Relaxed crystal structures

Zn8Fe4(NO4)(PO4)7 (P1), relaxed in r2SCAN+U:
{"group": "P1", "cell": {"a": 8.628, "b": 8.729, "c": 11.266, "alpha": 81.47, "beta": 67.6, "gamma": 119.69}, "sites": [["Zn", "1a", 0.7356, 0.2095, 0.0691], ["Zn", "1a", 0.2201, 0.735, 0.942], ["Zn", "1a", 0.9646, 0.931, 0.3201], ["Zn", "1a", 0.5005, 0.5011, 0.1809], ["Zn", "1a", 0.2169, 0.6744, 0.5645], ["Zn", "1a", 0.7365, 0.2626, 0.4225], ["Zn", "1a", 0.4585, 0.4205, 0.8224], ["Zn", "1a", -0.0077, 0.0104, 0.6771], ["Fe", "1a", -0.0356, -0.0497, 0.005], ["Fe", "1a", 0.2322, 0.7237, 0.2452], ["Fe", "1a", 0.4821, 0.4672, 0.4999], ["Fe", "1a", 0.7207, 0.2105, 0.7502], ["N", "1a", 0.818, 0.5261, 0.1975], ["P", "1a", 0.1077, 0.393, 0.8155], ["P", "1a", 0.0853, 0.2848, 0.4349], ["P", "1a", 0.3723, 0.1539, 0.0617], ["P", "1a", 0.3252, 0.0174, 0.6919], ["P", "1a", 0.6294, 0.9098, 0.3093], ["P", "1a", 0.5759, 0.7763, 0.9357], ["P", "1a", 0.8708, 0.653, 0.5645], ["O", "1a", 0.7314, 0.363, 0.18], ["O", "1a", 0.1214, 0.5285, 0.8875], ["O", "1a", 0.9151, 0.5235, 0.2714], ["O", "1a", 0.0215, 0.4128, 0.7206], ["O", "1a", -0.0385, 0.6953, 0.0722], ["O", "1a", 0.9492, 0.1865, 0.9376], ["O", "1a", 0.6529, 0.5352, 0.2781], ["O", "1a", 0.3193, 0.4311, 0.7216], ["O", "1a", 0.0401, 0.1226, 0.3892], ["O", "1a", 0.411, 0.3134, 0.11], ["O", "1a", 0.1819, 0.2755, 0.526], ["O", "1a", 0.2736, 0.155, 0.9716], ["O", "1a", 0.2473, 0.4851, 0.3047], ["O", "1a", 0.2134, 0.9529, 0.1905], ["O", "1a", 0.8836, 0.2655, 0.5247], ["O", "1a", 0.5805, 0.1836, 0.9712], ["O", "1a", 0.2788, 0.8632, 0.6375], ["O", "1a", 0.6851, 0.0553, 0.3713], ["O", "1a", 0.4169, -0.0003, 0.7836], ["O", "1a", 0.5378, 0.9383, 0.2211], ["O", "1a", 0.4841, 0.2223, 0.5665], ["O", "1a", 0.4654, 0.7019, 0.4307], ["O", "1a", 0.1233, -0.0028, 0.7851], ["O", "1a", 0.8315, 0.9322, 0.2128], ["O", "1a", 0.5085, 0.6201, 0.884], ["O", "1a", 0.924, 0.8041, 0.6216], ["O", "1a", 0.6759, 0.7578, 0.0203], ["O", "1a", 0.7714, 0.6713, 0.4788], ["O", "1a", 0.7377, -0.0215, 0.808], ["O", "1a", 0.7091, 0.4477, 0.6891], ["O", "1a", 0.3798, 0.7618, 0.0334], ["O", "1a", 0.0713, 0.675, 0.4654]]}

Zn7Fe4Sn(PO4)8 (P1), relaxed in r2SCAN+U:
{"group": "P1", "cell": {"a": 8.733, "b": 8.867, "c": 11.317, "alpha": 83.23, "beta": 66.9, "gamma": 119.95}, "sites": [["Sn", "1a", 0.7053, 0.2002, 0.1019], ["Zn", "1a", 0.2645, 0.7964, 0.9285], ["Zn", "1a", 0.9893, 0.9447, 0.3241], ["Zn", "1a", 0.5202, 0.5523, 0.1752], ["Zn", "1a", 0.2374, 0.7057, 0.5783], ["Zn", "1a", 0.7602, 0.2842, 0.4258], ["Zn", "1a", 0.487, 0.4595, 0.8228], ["Zn", "1a", 0.0123, 0.0399, 0.6771], ["Fe", "1a", 0, 0.0119, 0.0022], ["Fe", "1a", 0.2419, 0.7314, 0.2578], ["Fe", "1a", 0.5005, 0.4952, 0.5049], ["Fe", "1a", 0.7486, 0.2504, 0.745], ["P", "1a", 0.8764, 0.5923, 0.181], ["P", "1a", 0.1566, 0.4466, 0.8085], ["P", "1a", 0.0951, 0.2982, 0.4383], ["P", "1a", 0.3913, 0.193, 0.0614], ["P", "1a", 0.3512, 0.0654, 0.6867], ["P", "1a", 0.6319, 0.9088, 0.3318], ["P", "1a", 0.6059, 0.815, 0.9375], ["P", "1a", 0.8951, 0.6805, 0.5667], ["O", "1a", 0.8709, 0.4757, 0.0927], ["O", "1a", 0.2317, 0.6205, 0.8415], ["O", "1a", 0.9524, 0.5513, 0.2758], ["O", "1a", 0.0526, 0.4483, 0.7244], ["O", "1a", 0.0359, 0.7982, 0.0703], ["O", "1a", 0.9976, 0.2585, 0.9408], ["O", "1a", 0.6621, 0.547, 0.2759], ["O", "1a", 0.3453, 0.4468, 0.7211], ["O", "1a", 0.0267, 0.1308, 0.3985], ["O", "1a", 0.4603, 0.3452, 0.1179], ["O", "1a", 0.1956, 0.2939, 0.5246], ["O", "1a", 0.28, 0.2107, 0.9878], ["O", "1a", 0.25, 0.4872, 0.3088], ["O", "1a", 0.2474, 0.9966, 0.1841], ["O", "1a", 0.9002, 0.2901, 0.5285], ["O", "1a", 0.5866, 0.2181, 0.9519], ["O", "1a", 0.2982, 0.9127, 0.6314], ["O", "1a", 0.679, 0.092, 0.3517], ["O", "1a", 0.4455, 0.0511, 0.775], ["O", "1a", 0.4985, 0.8502, 0.2674], ["O", "1a", 0.5128, 0.2622, 0.5607], ["O", "1a", 0.508, 0.7418, 0.4737], ["O", "1a", 0.1536, 0.05, 0.7802], ["O", "1a", 0.8384, 0.9428, 0.2322], ["O", "1a", 0.5542, 0.6527, 0.892], ["O", "1a", 0.9385, 0.8347, 0.6207], ["O", "1a", 0.708, 0.8105, 0.0235], ["O", "1a", 0.8064, 0.6905, 0.4735], ["O", "1a", 0.7596, 0.0095, 0.8113], ["O", "1a", 0.7345, 0.4836, 0.6908], ["O", "1a", 0.4061, 0.7965, 0.0311], ["O", "1a", 0.095, 0.6976, 0.4776]]}

Zn8Fe4SbO4(PO4)7 (P1), relaxed in r2SCAN+U:
{"group": "P1", "cell": {"a": 8.824, "b": 8.796, "c": 11.38, "alpha": 82.61, "beta": 67.26, "gamma": 120.11}, "sites": [["Zn", "1a", 0.7356, 0.2095, 0.0691], ["Zn", "1a", 0.2933, 0.8389, 0.929], ["Zn", "1a", 0.996, 0.9965, 0.3323], ["Zn", "1a", 0.5019, 0.5761, 0.1946], ["Zn", "1a", 0.2451, 0.745, 0.5837], ["Zn", "1a", 0.7698, 0.3111, 0.4566], ["Zn", "1a", 0.5001, 0.4985, 0.829], ["Zn", "1a", 0.0194, 0.0719, 0.6981], ["Fe", "1a", 0.019, 0.0441, 0.0081], ["Fe", "1a", 0.2574, 0.7837, 0.2678], ["Fe", "1a", 0.5046, 0.5337, 0.5149], ["Fe", "1a", 0.7617, 0.2904, 0.763], ["Sb", "1a", 0.861, 0.5884, 0.1961], ["P", "1a", 0.165, 0.4752, 0.8219], ["P", "1a", 0.109, 0.3435, 0.4569], ["P", "1a", 0.4063, 0.2263, 0.0744], ["P", "1a", 0.366, 0.1021, 0.6979], ["P", "1a", 0.6519, 0.9732, 0.3262], ["P", "1a", 0.6156, 0.848, 0.9501], ["P", "1a", 0.9073, 0.7258, 0.5735], ["O", "1a", 0.833, 0.4269, 0.1084], ["O", "1a", 0.2315, 0.6325, 0.8726], ["O", "1a", 0.9739, 0.5708, 0.3034], ["O", "1a", 0.0654, 0.4903, 0.7389], ["O", "1a", 0.0563, 0.8347, 0.0487], ["O", "1a", 1.0067, 0.2712, 0.9432], ["O", "1a", 0.6213, 0.564, 0.3089], ["O", "1a", 0.3603, 0.4913, 0.7261], ["O", "1a", 0.0536, 0.1935, 0.3982], ["O", "1a", 0.4707, 0.3837, 0.1259], ["O", "1a", 0.2032, 0.3264, 0.5427], ["O", "1a", 0.3133, 0.2476, 0.988], ["O", "1a", 0.264, 0.5457, 0.3358], ["O", "1a", 0.2455, 1.0264, 0.1999], ["O", "1a", 0.91, 0.32, 0.5554], ["O", "1a", 0.5954, 0.2342, 0.978], ["O", "1a", 0.309, 0.9383, 0.6528], ["O", "1a", 0.6972, 0.1371, 0.371], ["O", "1a", 0.4666, 0.0955, 0.7827], ["O", "1a", 0.5532, 0.9725, 0.2375], ["O", "1a", 0.5257, 0.2987, 0.5704], ["O", "1a", 0.4966, 0.7781, 0.4545], ["O", "1a", 0.1716, 0.087, 0.7895], ["O", "1a", 0.8512, 0.9943, 0.2348], ["O", "1a", 0.5738, 0.694, 0.8957], ["O", "1a", 0.9571, 0.8846, 0.6235], ["O", "1a", 0.7057, 0.8359, 0.0416], ["O", "1a", 0.8156, 0.7373, 0.4829], ["O", "1a", 0.7742, 0.0497, 0.8272], ["O", "1a", 0.7474, 0.5262, 0.6988], ["O", "1a", 0.4159, 0.8266, 0.0411], ["O", "1a", 0.1046, 0.7428, 0.4849]]}

HgZn8Fe3(PO4)8 (P-1), relaxed in r2SCAN+U:
{"group": "P-1", "cell": {"a": 8.766, "b": 8.84, "c": 10.14, "alpha": 106.54, "beta": 90.21, "gamma": 119.63}, "sites": [["Hg", "1a", 0, 0, 0], ["Zn", "2i", 0.0249, 0.7203, 0.1867], ["Zn", "2i", 0.0315, 0.7148, 0.6781], ["Zn", "2i", 0.476, 0.2847, 0.0778], ["Zn", "2i", 0.477, 0.2798, 0.5714], ["Fe", "1b", 0, 0, 0.5], ["Fe", "2i", 0.4994, 0.0014, 0.2491], ["P", "2i", 0.2084, 0.7523, 0.4389], ["P", "2i", 0.2139, 0.7451, 0.9388], ["P", "2i", 0.2924, 0.255, 0.3215], ["P", "2i", 0.2992, 0.2514, 0.8083], ["O", "2i", 0.0986, 0.824, 0.5269], ["O", "2i", 0.1028, 0.8101, 0.0297], ["O", "2i", 0.1046, 0.5451, 0.384], ["O", "2i", 0.1124, 0.1856, 0.2326], ["O", "2i", 0.1152, 0.1742, 0.7202], ["O", "2i", 0.1204, 0.5386, 0.8842], ["O", "2i", 0.2486, 0.8232, 0.8152], ["O", "2i", 0.2493, 0.8288, 0.3149], ["O", "2i", 0.2514, 0.1761, 0.4445], ["O", "2i", 0.268, 0.1897, 0.9389], ["O", "2i", 0.3871, 0.8242, 0.5326], ["O", "2i", 0.3963, 0.8254, 0.0309], ["O", "2i", 0.3974, 0.1778, 0.2299], ["O", "2i", 0.3973, 0.4612, 0.3751], ["O", "2i", 0.4016, 0.1685, 0.72], ["O", "2i", 0.4089, 0.4574, 0.8496]]}

HgZn8Fe3(PO4)8 (P-1), relaxed in r2SCANh:
{"group": "P-1", "cell": {"a": 8.768, "b": 8.815, "c": 10.091, "alpha": 106.63, "beta": 90.24, "gamma": 119.66}, "sites": [["Hg", "1a", 0, 0, 0], ["Zn", "2i", 0.0247, 0.7209, 0.1872], ["Zn", "2i", 0.0311, 0.7154, 0.6776], ["Zn", "2i", 0.4755, 0.2835, 0.0776], ["Zn", "2i", 0.4787, 0.2807, 0.5717], ["Fe", "1b", 0, 0, 0.5], ["Fe", "2i", 0.4992, 0.0012, 0.2491], ["P", "2i", 0.2093, 0.7528, 0.4389], ["P", "2i", 0.2141, 0.7455, 0.9388], ["P", "2i", 0.2918, 0.2534, 0.3218], ["P", "2i", 0.2995, 0.2516, 0.8079], ["O", "2i", 0.0998, 0.8245, 0.5266], ["O", "2i", 0.1028, 0.8101, 0.0296], ["O", "2i", 0.1061, 0.5453, 0.384], ["O", "2i", 0.1118, 0.1834, 0.2329], ["O", "2i", 0.1164, 0.1742, 0.7182], ["O", "2i", 0.1208, 0.5387, 0.8838], ["O", "2i", 0.2487, 0.8236, 0.8152], ["O", "2i", 0.25, 0.8285, 0.3144], ["O", "2i", 0.2522, 0.1753, 0.4451], ["O", "2i", 0.2673, 0.1903, 0.9387], ["O", "2i", 0.3875, 0.8251, 0.5332], ["O", "2i", 0.3962, 0.4599, 0.3749], ["O", "2i", 0.396, 0.8259, 0.0313], ["O", "2i", 0.3965, 0.1766, 0.23], ["O", "2i", 0.4024, 0.1692, 0.7205], ["O", "2i", 0.408, 0.4577, 0.8492]]}

Zn8Fe4SbO4(PO4)7 (P1), relaxed in r2SCANh:
{"group": "P1", "cell": {"a": 8.816, "b": 8.755, "c": 11.316, "alpha": 82.82, "beta": 66.93, "gamma": 119.83}, "sites": [["Zn", "1a", 0.7356, 0.2095, 0.0691], ["Zn", "1a", 0.3019, 0.8451, 0.9274], ["Zn", "1a", 0.9984, 0.9991, 0.3318], ["Zn", "1a", 0.5073, 0.5766, 0.1952], ["Zn", "1a", 0.2457, 0.7457, 0.5835], ["Zn", "1a", 0.7745, 0.3127, 0.4558], ["Zn", "1a", 0.5001, 0.498, 0.8295], ["Zn", "1a", 0.0242, 0.075, 0.6972], ["Fe", "1a", 0.0203, 0.0434, 0.0074], ["Fe", "1a", 0.2605, 0.7841, 0.2666], ["Fe", "1a", 0.5073, 0.5371, 0.5153], ["Fe", "1a", 0.7645, 0.2937, 0.7634], ["Sb", "1a", 0.8651, 0.591, 0.1951], ["P", "1a", 0.1628, 0.4757, 0.8252], ["P", "1a", 0.1119, 0.3463, 0.4575], ["P", "1a", 0.4039, 0.2255, 0.0733], ["P", "1a", 0.3716, 0.1056, 0.6962], ["P", "1a", 0.6545, 0.9744, 0.3252], ["P", "1a", 0.6199, 0.8505, 0.9488], ["P", "1a", 0.9101, 0.7272, 0.5729], ["O", "1a", 0.8009, 0.4211, 0.1153], ["O", "1a", 0.2187, 0.6255, 0.884], ["O", "1a", 0.9803, 0.5704, 0.2991], ["O", "1a", 0.0655, 0.4932, 0.7414], ["O", "1a", 0.0595, 0.8354, 0.0473], ["O", "1a", 1.0064, 0.2703, 0.9443], ["O", "1a", 0.6284, 0.571, 0.3094], ["O", "1a", 0.361, 0.4968, 0.7271], ["O", "1a", 0.0528, 0.1935, 0.4013], ["O", "1a", 0.4558, 0.3822, 0.1259], ["O", "1a", 0.2065, 0.3297, 0.5428], ["O", "1a", 0.3129, 0.2438, 0.9845], ["O", "1a", 0.2668, 0.5468, 0.3355], ["O", "1a", 0.2467, 1.0262, 0.1986], ["O", "1a", 0.9139, 0.3253, 0.5561], ["O", "1a", 0.5965, 0.2374, 0.9771], ["O", "1a", 0.3166, 0.9419, 0.6507], ["O", "1a", 0.7022, 0.1405, 0.368], ["O", "1a", 0.4727, 0.099, 0.7804], ["O", "1a", 0.5552, 0.972, 0.237], ["O", "1a", 0.53, 0.3018, 0.5689], ["O", "1a", 0.5, 0.7812, 0.4547], ["O", "1a", 0.177, 0.0904, 0.7882], ["O", "1a", 0.8535, 0.9946, 0.2336], ["O", "1a", 0.5758, 0.6996, 0.8909], ["O", "1a", 0.963, 0.8863, 0.6231], ["O", "1a", 0.7095, 0.834, 0.0393], ["O", "1a", 0.819, 0.7401, 0.4826], ["O", "1a", 0.7787, 0.053, 0.8274], ["O", "1a", 0.7498, 0.5284, 0.6983], ["O", "1a", 0.4216, 0.8312, 0.0412], ["O", "1a", 0.1063, 0.7421, 0.4836]]}

CdZn8Fe3(PO4)8 (P-1), relaxed in r2SCAN+U:
{"group": "P-1", "cell": {"a": 8.765, "b": 8.812, "c": 10.099, "alpha": 106.54, "beta": 90.24, "gamma": 119.64}, "sites": [["Cd", "1a", 0, 0, 0], ["Zn", "2i", 0.0255, 0.7206, 0.1852], ["Zn", "2i", 0.0296, 0.7168, 0.6786], ["Zn", "2i", 0.4747, 0.2821, 0.0754], ["Zn", "2i", 0.4771, 0.2803, 0.5716], ["Fe", "1b", 0, 0, 0.5], ["Fe", "2i", 0.4998, 0.0015, 0.2495], ["P", "2i", 0.2087, 0.7517, 0.4386], ["P", "2i", 0.2122, 0.7467, 0.9391], ["P", "2i", 0.2918, 0.2529, 0.3194], ["P", "2i", 0.2976, 0.2515, 0.8098], ["O", "2i", 0.0999, 0.8248, 0.5271], ["O", "2i", 0.1025, 0.816, 0.0291], ["O", "2i", 0.1048, 0.544, 0.3842], ["O", "2i", 0.1119, 0.1808, 0.2285], ["O", "2i", 0.1155, 0.5394, 0.8861], ["O", "2i", 0.1155, 0.1756, 0.7185], ["O", "2i", 0.2482, 0.8233, 0.8142], ["O", "2i", 0.2494, 0.8278, 0.3139], ["O", "2i", 0.2519, 0.1755, 0.4437], ["O", "2i", 0.2617, 0.1848, 0.9387], ["O", "2i", 0.3878, 0.8244, 0.5325], ["O", "2i", 0.3943, 0.8256, 0.0315], ["O", "2i", 0.3959, 0.4599, 0.3723], ["O", "2i", 0.3985, 0.177, 0.2289], ["O", "2i", 0.4022, 0.171, 0.722], ["O", "2i", 0.4056, 0.4584, 0.8546]]}

Zn7BeFe4(PO4)8 (P1), relaxed in r2SCAN+U:
{"group": "P1", "cell": {"a": 8.651, "b": 8.709, "c": 11.231, "alpha": 82.28, "beta": 67.31, "gamma": 119.98}, "sites": [["Be", "1a", 0.7379, 0.2122, 0.071], ["Zn", "1a", 0.2645, 0.7934, 0.9317], ["Zn", "1a", 0.987, 0.9603, 0.3197], ["Zn", "1a", 0.5119, 0.5399, 0.1799], ["Zn", "1a", 0.239, 0.709, 0.5658], ["Zn", "1a", 0.7614, 0.2917, 0.4323], ["Zn", "1a", 0.4758, 0.4501, 0.8254], ["Zn", "1a", 0.0189, 0.0432, 0.678], ["Fe", "1a", -0.0015, -0.003, 0.0008], ["Fe", "1a", 0.2528, 0.7509, 0.247], ["Fe", "1a", 0.5, 0.5015, 0.4984], ["Fe", "1a", 0.749, 0.2492, 0.7561], ["P", "1a", 0.8458, 0.5413, 0.1812], ["P", "1a", 0.1311, 0.4342, 0.8209], ["P", "1a", 0.103, 0.3136, 0.4389], ["P", "1a", 0.4021, 0.1823, 0.0672], ["P", "1a", 0.3561, 0.0617, 0.6876], ["P", "1a", 0.6575, 0.9515, 0.3013], ["P", "1a", 0.6063, 0.8129, 0.9368], ["P", "1a", 0.8912, 0.684, 0.5636], ["O", "1a", 0.7923, 0.3823, 0.1279], ["O", "1a", 0.209, 0.606, 0.8572], ["O", "1a", 0.9499, 0.5364, 0.266], ["O", "1a", 0.0423, 0.452, 0.7268], ["O", "1a", 0.0009, 0.7455, 0.0572], ["O", "1a", 0.9551, 0.2408, 0.9555], ["O", "1a", 0.6462, 0.5213, 0.2801], ["O", "1a", 0.3185, 0.4312, 0.7329], ["O", "1a", 0.0538, 0.152, 0.391], ["O", "1a", 0.429, 0.3366, 0.1206], ["O", "1a", 0.2049, 0.3079, 0.526], ["O", "1a", 0.3156, 0.1876, 0.9695], ["O", "1a", 0.2596, 0.5138, 0.3099], ["O", "1a", 0.235, 0.978, 0.1932], ["O", "1a", 0.9029, 0.2935, 0.534], ["O", "1a", 0.6105, 0.2073, 0.9872], ["O", "1a", 0.3058, 0.9085, 0.6307], ["O", "1a", 0.7125, 0.0955, 0.3655], ["O", "1a", 0.4584, 0.0504, 0.7724], ["O", "1a", 0.5814, 0.9905, 0.2046], ["O", "1a", 0.512, 0.2652, 0.5634], ["O", "1a", 0.4865, 0.7428, 0.4213], ["O", "1a", 0.1521, 0.036, 0.7864], ["O", "1a", 0.8548, 0.9611, 0.2109], ["O", "1a", 0.5524, 0.6539, 0.8855], ["O", "1a", 0.9478, 0.8443, 0.6133], ["O", "1a", 0.7001, 0.7986, 0.0272], ["O", "1a", 0.7914, 0.6967, 0.4757], ["O", "1a", 0.7689, 0.0148, 0.8104], ["O", "1a", 0.7303, 0.4833, 0.6905], ["O", "1a", 0.4072, 0.7963, 0.0304], ["O", "1a", 0.0904, 0.7024, 0.4674]]}

CaZn8Fe3(PO4)8 (P-1), relaxed in r2SCAN+U:
{"group": "P-1", "cell": {"a": 8.768, "b": 8.848, "c": 10.113, "alpha": 106.65, "beta": 90.02, "gamma": 119.69}, "sites": [["Ca", "1a", 0, 0, 0], ["Zn", "2i", 0.1916, 0.7151, 0.9242], ["Zn", "2i", 0.1969, 0.7204, 0.4295], ["Zn", "2i", 0.3047, 0.28, 0.8146], ["Zn", "2i", 0.315, 0.2854, 0.3222], ["Fe", "1b", 0, 0, 0.5], ["Fe", "2i", 0.4975, 0.9974, 0.7502], ["P", "2i", 0.0366, 0.7447, 0.679], ["P", "2i", 0.0483, 0.7487, 0.1913], ["P", "2i", 0.4558, 0.2479, 0.562], ["P", "2i", 0.4679, 0.2547, 0.0611], ["O", "2i", 0.0479, 0.4573, 0.8513], ["O", "2i", 0.0596, 0.1753, 0.7206], ["O", "2i", 0.0661, 0.4615, 0.3757], ["O", "2i", 0.0714, 0.1841, 0.2307], ["O", "2i", 0.0752, 0.8243, 0.5561], ["O", "2i", 0.0786, 0.8133, 0.062], ["O", "2i", 0.2185, 0.8205, 0.7709], ["O", "2i", 0.2328, 0.8317, 0.281], ["O", "2i", 0.2742, 0.1764, 0.4736], ["O", "2i", 0.2896, 0.1875, 0.9719], ["O", "2i", 0.4191, 0.5388, 0.8859], ["O", "2i", 0.4206, 0.1711, 0.6862], ["O", "2i", 0.4269, 0.1787, 0.1863], ["O", "2i", 0.4311, 0.8262, 0.0316], ["O", "2i", 0.438, 0.8238, 0.5324], ["O", "2i", 0.4414, 0.5451, 0.3825]]}
